Relaxed structures: P63/mmc MoTe2(0001) on Fd-3m Si(111)

9 cells of MoTe2(0001) on 7 of Si(111), with [1-210] along [2-31]; the film is strained by −4.5% and −4.5% in the plane and +3.8% along its normal. The learned potential PET-MAD placed the film on the substrate, for up to three pairs of terminations. DFT then relaxed up to 6 Å on each side of the interface, with the rest of the substrate held and the rest of the film rigid, and the same atoms of each slab alone.

The interface (7 H, 36 Mo, 112 Si and 72 Te atoms), relaxed in r2SCAN+rVV10:
227
Lattice="-1.9202 9.9774 0 -7.6806 -6.6516 0 0 0 67.2" pbc="T T F"
H -5.749 -3.32 7.24
H -7.669 0.006 7.24
H -3.829 0.006 7.24
H -9.589 3.332 7.24
H -5.749 3.332 7.24
H -1.909 3.332 7.24
H -3.829 6.657 7.24
Si -5.752 -3.322 8.734
Si -7.672 0.004 8.734
Si -3.832 0.004 8.734
Si -9.592 3.33 8.734
Si -5.752 3.33 8.734
Si -1.911 3.33 8.734
Si -3.832 6.655 8.734
Si -7.673 -2.215 9.49
Si -3.833 -2.215 9.49
Si -5.753 1.111 9.49
Si -1.913 1.111 9.49
Si -7.673 4.437 9.49
Si -3.833 4.437 9.49
Si -1.912 7.763 9.49
Si -7.671 -2.214 11.839
Si -3.831 -2.214 11.839
Si -5.751 1.112 11.839
Si -1.911 1.112 11.839
Si -7.671 4.438 11.839
Si -3.831 4.438 11.839
Si -1.911 7.764 11.839
Si -7.671 -4.431 12.619
Si -5.751 -1.106 12.619
Si -1.911 -1.106 12.619
Si -7.671 2.22 12.619
Si -3.831 2.22 12.619
Si -5.751 5.546 12.619
Si -1.91 5.546 12.619
Si -7.681 -4.434 14.966
Si -5.76 -1.109 14.966
Si -1.92 -1.109 14.966
Si -7.681 2.217 14.966
Si -3.84 2.217 14.966
Si -5.76 5.543 14.966
Si -1.92 5.543 14.966
Si -5.76 -3.326 15.75
Si -7.681 0 15.75
Si -3.84 0 15.75
Si 0 0 15.75
Si -5.76 3.326 15.75
Si -1.92 3.326 15.75
Si -3.84 6.652 15.75
Si -5.76 -3.326 18.101
Si -7.681 0 18.101
Si -3.84 0 18.101
Si 0 0 18.101
Si -5.76 3.326 18.101
Si -1.92 3.326 18.101
Si -3.84 6.652 18.101
Si -7.681 -2.217 18.885
Si -3.84 -2.217 18.885
Si -5.76 1.109 18.885
Si -1.92 1.109 18.885
Si -7.681 4.434 18.885
Si -3.84 4.434 18.885
Si -1.92 7.76 18.885
Si -7.681 -2.217 21.237
Si -3.84 -2.217 21.237
Si -5.76 1.109 21.237
Si -1.92 1.109 21.237
Si -7.681 4.434 21.237
Si -3.84 4.434 21.237
Si -1.92 7.76 21.237
Si -7.681 -4.434 22.021
Si -5.76 -1.109 22.021
Si -1.92 -1.109 22.021
Si -7.681 2.217 22.021
Si -3.84 2.217 22.021
Si -5.76 5.543 22.021
Si -1.92 5.543 22.021
Si -7.681 -4.434 24.372
Si -5.76 -1.109 24.372
Si -1.92 -1.109 24.372
Si -7.681 2.217 24.372
Si -3.84 2.217 24.372
Si -5.76 5.543 24.372
Si -1.92 5.543 24.372
Si -5.76 -3.326 25.156
Si -7.681 0 25.156
Si -3.84 0 25.156
Si 0 0 25.156
Si -5.76 3.326 25.156
Si -1.92 3.326 25.156
Si -3.84 6.652 25.156
Si -7.672 -6.645 27.513
Si -5.749 -3.313 27.514
Si -7.671 0.007 27.51
Si -3.84 0.013 27.514
Si -5.76 3.33 27.51
Si -1.916 3.326 27.51
Si -3.84 6.652 27.517
Si -7.679 -2.209 28.272
Si -3.824 -2.196 28.308
Si -5.757 1.12 28.308
Si -1.912 1.106 28.296
Si -7.672 4.446 28.291
Si -3.839 4.43 28.294
Si -1.914 7.76 28.29
Si -7.641 -2.219 30.613
Si -7.67 4.491 30.644
Si -3.862 -2.206 30.678
Si -5.748 1.111 30.67
Si -1.906 1.159 30.656
Si -3.83 4.394 30.655
Si -1.875 7.769 30.659
Si -1.893 -1.085 31.34
Si -1.9 5.522 31.318
Si -7.668 -4.404 31.407
Si -5.777 -1.095 31.45
Si -7.653 2.279 31.403
Si -5.715 5.544 31.411
Si -3.837 2.193 31.499
Te -1.548 -1.032 34.14
Te -4.728 0.063 34.135
Te -7.916 1.162 34.117
Te -2.115 2.313 34.133
Te -5.368 3.421 34.118
Te -2.78 5.62 34.14
Te -6.638 -5.447 34.152
Te -4.134 -3.24 34.155
Te -7.278 -2.16 34.183
Mo -5.381 -1.736 36.041
Mo -8.588 -0.686 36.026
Mo -2.808 0.471 35.987
Mo -6.002 1.554 35.969
Mo -9.176 2.653 35.973
Mo -3.434 3.764 35.976
Mo -6.631 4.906 36.017
Mo -4.118 7.089 35.991
Mo -7.9 -4.012 36.052
Te -1.517 -1.03 37.819
Te -7.92 1.177 37.844
Te -5.356 3.401 37.84
Te -6.628 -5.497 37.876
Te -4.092 -3.233 37.882
Te -7.29 -2.141 37.903
Te -4.717 0.106 37.865
Te -2.164 2.297 37.867
Te -2.832 5.619 37.852
Te -7.922 -3.982 41.408
Te -5.362 -1.765 41.408
Te -8.562 -0.657 41.408
Te -2.802 0.452 41.408
Te -6.002 1.561 41.408
Te -9.202 2.669 41.408
Te -3.442 3.778 41.408
Te -6.642 4.886 41.408
Te -4.082 7.104 41.408
Mo -6.641 -5.46 43.264
Mo -4.081 -3.242 43.264
Mo -7.281 -2.134 43.264
Mo -1.521 -1.025 43.264
Mo -4.721 0.083 43.264
Mo -7.921 1.192 43.264
Mo -2.161 2.3 43.264
Mo -5.361 3.409 43.264
Mo -2.801 5.626 43.264
Te -7.922 -3.982 45.121
Te -5.362 -1.764 45.121
Te -8.562 -0.656 45.121
Te -2.801 0.453 45.121
Te -6.002 1.561 45.121
Te -9.202 2.67 45.121
Te -3.441 3.779 45.121
Te -6.642 4.887 45.121
Te -4.082 7.104 45.121
Te -6.641 -5.461 48.802
Te -4.081 -3.244 48.802
Te -7.281 -2.136 48.802
Te -1.521 -1.027 48.802
Te -4.721 0.082 48.802
Te -7.921 1.19 48.802
Te -2.161 2.299 48.802
Te -5.361 3.407 48.802
Te -2.801 5.625 48.802
Mo -7.922 -3.984 50.658
Mo -5.362 -1.767 50.658
Mo -8.562 -0.658 50.658
Mo -2.802 0.45 50.658
Mo -6.002 1.559 50.658
Mo -9.202 2.667 50.658
Mo -3.442 3.776 50.658
Mo -6.642 4.885 50.658
Mo -4.082 7.102 50.658
Te -6.642 -5.461 52.514
Te -4.082 -3.243 52.514
Te -7.282 -2.135 52.514
Te -1.522 -1.026 52.514
Te -4.722 0.082 52.514
Te -7.922 1.191 52.514
Te -2.162 2.3 52.514
Te -5.362 3.408 52.514
Te -2.802 5.625 52.514
Te -7.927 -3.983 56.075
Te -5.367 -1.765 56.075
Te -8.567 -0.657 56.075
Te -2.807 0.452 56.075
Te -6.007 1.56 56.075
Te -9.207 2.669 56.075
Te -3.447 3.778 56.075
Te -6.647 4.886 56.075
Te -4.087 7.103 56.075
Mo -6.648 -5.46 57.931
Mo -4.088 -3.243 57.931
Mo -7.288 -2.134 57.931
Mo -1.527 -1.026 57.931
Mo -4.728 0.083 57.931
Mo -7.928 1.191 57.931
Mo -2.167 2.3 57.931
Mo -5.368 3.409 57.931
Mo -2.807 5.626 57.931
Te -7.926 -3.981 59.781
Te -5.366 -1.763 59.781
Te -8.566 -0.655 59.781
Te -2.806 0.454 59.781
Te -6.006 1.562 59.781
Te -9.206 2.671 59.781
Te -3.446 3.78 59.781
Te -6.646 4.888 59.781
Te -4.086 7.105 59.781

The strained slab of P63/mmc MoTe2(0001) alone (36 Mo and 72 Te atoms), relaxed in r2SCAN+rVV10:
108
Lattice="-1.9202 9.9774 0 -7.6806 -6.6516 0 0 0 40.32" pbc="T T F"
Te -6.61 -5.429 7.34
Te -4.05 -3.212 7.34
Te -7.25 -2.103 7.34
Te -1.49 -0.995 7.34
Te -4.69 0.114 7.34
Te -7.891 1.223 7.34
Te -2.13 2.331 7.34
Te -5.33 3.44 7.34
Te -2.77 5.657 7.34
Mo -7.893 -3.95 9.191
Mo -5.332 -1.733 9.191
Mo -8.532 -0.625 9.191
Mo -2.772 0.484 9.191
Mo -5.972 1.593 9.191
Mo -9.172 2.701 9.191
Mo -3.412 3.81 9.191
Mo -6.612 4.918 9.19
Mo -4.052 7.136 9.191
Te -6.612 -5.429 11.046
Te -4.053 -3.212 11.047
Te -7.253 -2.104 11.047
Te -1.492 -0.995 11.047
Te -4.693 0.113 11.046
Te -7.893 1.222 11.047
Te -2.132 2.33 11.046
Te -5.333 3.439 11.046
Te -2.772 5.656 11.046
Te -7.888 -3.955 14.608
Te -5.328 -1.738 14.608
Te -8.528 -0.63 14.608
Te -2.768 0.479 14.608
Te -5.968 1.587 14.608
Te -9.168 2.696 14.608
Te -3.408 3.805 14.608
Te -6.608 4.913 14.608
Te -4.048 7.13 14.608
Mo -6.608 -5.433 16.463
Mo -4.047 -3.216 16.463
Mo -7.248 -2.107 16.463
Mo -1.487 -0.998 16.463
Mo -4.688 0.11 16.463
Mo -7.888 1.219 16.463
Mo -2.127 2.327 16.463
Mo -5.327 3.436 16.463
Mo -2.767 5.653 16.463
Te -7.888 -3.955 18.32
Te -5.328 -1.738 18.32
Te -8.528 -0.629 18.32
Te -2.768 0.48 18.32
Te -5.968 1.588 18.32
Te -9.168 2.697 18.32
Te -3.408 3.805 18.32
Te -6.608 4.914 18.32
Te -4.048 7.131 18.32
Te -6.607 -5.435 22.002
Te -4.047 -3.217 22.002
Te -7.247 -2.109 22.002
Te -1.487 -1 22.002
Te -4.687 0.108 22.002
Te -7.887 1.217 22.002
Te -2.127 2.326 22.002
Te -5.327 3.434 22.002
Te -2.767 5.652 22.002
Mo -7.888 -3.957 23.857
Mo -5.328 -1.74 23.857
Mo -8.528 -0.632 23.857
Mo -2.768 0.477 23.857
Mo -5.968 1.586 23.857
Mo -9.168 2.694 23.857
Mo -3.408 3.803 23.857
Mo -6.608 4.911 23.857
Mo -4.048 7.129 23.857
Te -6.608 -5.434 25.714
Te -4.048 -3.217 25.714
Te -7.248 -2.108 25.714
Te -1.488 -0.999 25.714
Te -4.688 0.109 25.714
Te -7.888 1.218 25.714
Te -2.128 2.326 25.714
Te -5.328 3.435 25.714
Te -2.768 5.652 25.714
Te -7.893 -3.956 29.274
Te -5.333 -1.738 29.274
Te -8.533 -0.63 29.274
Te -2.773 0.479 29.274
Te -5.973 1.587 29.274
Te -9.174 2.696 29.274
Te -3.413 3.805 29.274
Te -6.613 4.913 29.274
Te -4.053 7.13 29.274
Mo -6.614 -5.433 31.13
Mo -4.054 -3.216 31.13
Mo -7.254 -2.107 31.13
Mo -1.494 -0.999 31.13
Mo -4.694 0.11 31.13
Mo -7.894 1.218 31.13
Mo -2.134 2.327 31.13
Mo -5.334 3.436 31.13
Mo -2.774 5.653 31.13
Te -7.893 -3.954 32.98
Te -5.332 -1.736 32.98
Te -8.533 -0.628 32.98
Te -2.772 0.481 32.98
Te -5.972 1.589 32.98
Te -9.173 2.698 32.98
Te -3.412 3.807 32.98
Te -6.612 4.915 32.98
Te -4.052 7.132 32.98
